Relaxed structures: In0.375Ga0.625As0.8125Sb0.1875/Al0.5625Ga0.4375As0.375Sb0.625 on InP(001)

Each layer is strained to the substrate's lattice, and an alloy is one quasirandom cell.

A superlattice of the two layers (Al15As27Ga24In9Sb21), relaxed in r2SCAN:
96
Lattice="8.3226 0 0 0 8.3226 0 0 0 35.8244" pbc="T T T"
Ga 0.011 4.088 0.748
Ga 4.142 4.12 0.72
Ga 4.157 0.056 0.803
In 8.32 0.076 0.864
As 2.081 4.049 2.099
As 6.234 4.056 2.098
As 2.198 0.13 2.28
As 6.119 0.126 2.277
In 2.053 6.19 3.59
In 6.272 6.205 3.617
Ga 6.188 2.144 3.684
Ga 2.128 2.159 3.674
As 0.009 2.121 4.965
As 4.144 2.232 5.151
As 0.016 6.225 5.177
Sb 4.147 6.135 5.335
In 0.077 0.077 6.599
In 4.059 0.154 6.744
In 0.001 4.099 6.692
Ga 4.154 4.044 6.833
As 2.142 4.106 8.24
As 6.174 4.093 8.238
Sb 6.277 0.02 8.345
As 2.022 0.034 8.357
Ga 2.026 6.19 9.619
Ga 2.085 2.115 9.699
Ga 6.296 6.088 9.682
Ga 6.221 2.19 9.772
As 0.008 2.21 11.018
As 4.142 2.11 11.13
As 0.012 6.092 11.065
Sb 4.149 6.222 11.189
In 8.317 0.034 12.447
Ga 0.014 4.095 12.54
Ga 4.16 0.135 12.595
Ga 4.144 4.037 12.646
As 2.131 0.129 13.971
As 6.187 0.13 13.977
As 2.044 4.031 13.954
As 6.273 4.036 13.952
In 2.03 6.236 15.354
In 6.301 6.246 15.377
Ga 2.062 2.086 15.457
Ga 6.256 2.077 15.473
As 0.014 2.062 16.877
As 4.143 2.074 16.851
As 0.018 6.273 17.005
Sb 4.153 6.234 17.06
Al 0.013 4.143 18.244
Al 0.079 0.034 18.339
Al 4.066 0.153 18.41
Ga 4.154 4.001 18.373
As 2.061 0.044 19.831
Sb 6.248 0.052 19.884
Sb 2.06 4.13 19.898
Sb 6.269 4.116 19.879
Ga 2.099 6.367 21.305
Al 2.064 1.948 21.374
Al 6.218 6.244 21.414
Al 6.258 2.085 21.521
Sb 0.039 6.286 22.922
Sb 0.051 2.042 23.024
Sb 4.114 2.052 23.028
Sb 4.117 6.275 22.993
Ga 0.115 4.189 24.469
Ga 4.036 4.17 24.554
Al 0.012 8.3 24.609
Ga 4.155 8.318 24.64
As 2.034 4.17 25.985
Sb 6.277 4.171 25.97
As 2.056 8.317 25.986
As 6.279 8.318 25.982
Al 6.363 1.967 27.444
Ga 2.005 2.077 27.352
Ga 2.009 6.247 27.352
Al 6.363 6.36 27.444
As 0.052 2.043 28.875
Sb 4.137 2.038 28.877
As 0.053 6.283 28.86
Sb 4.141 6.292 28.857
Al 0.022 4.174 30.18
Ga 4.159 4.179 30.339
Al 0.122 8.311 30.308
Al 4.014 8.309 30.513
Sb 6.278 4.185 31.826
Sb 2.061 4.179 31.852
As 2.015 8.287 31.918
Sb 6.28 8.301 31.852
Al 2.078 1.985 33.315
Al 6.236 2.089 33.386
Ga 2.063 6.302 33.417
Al 6.249 6.237 33.469
Sb 0.016 2.13 34.891
Sb 4.139 2.055 34.947
Sb 0.013 6.193 35.039
Sb 4.139 6.277 35.046
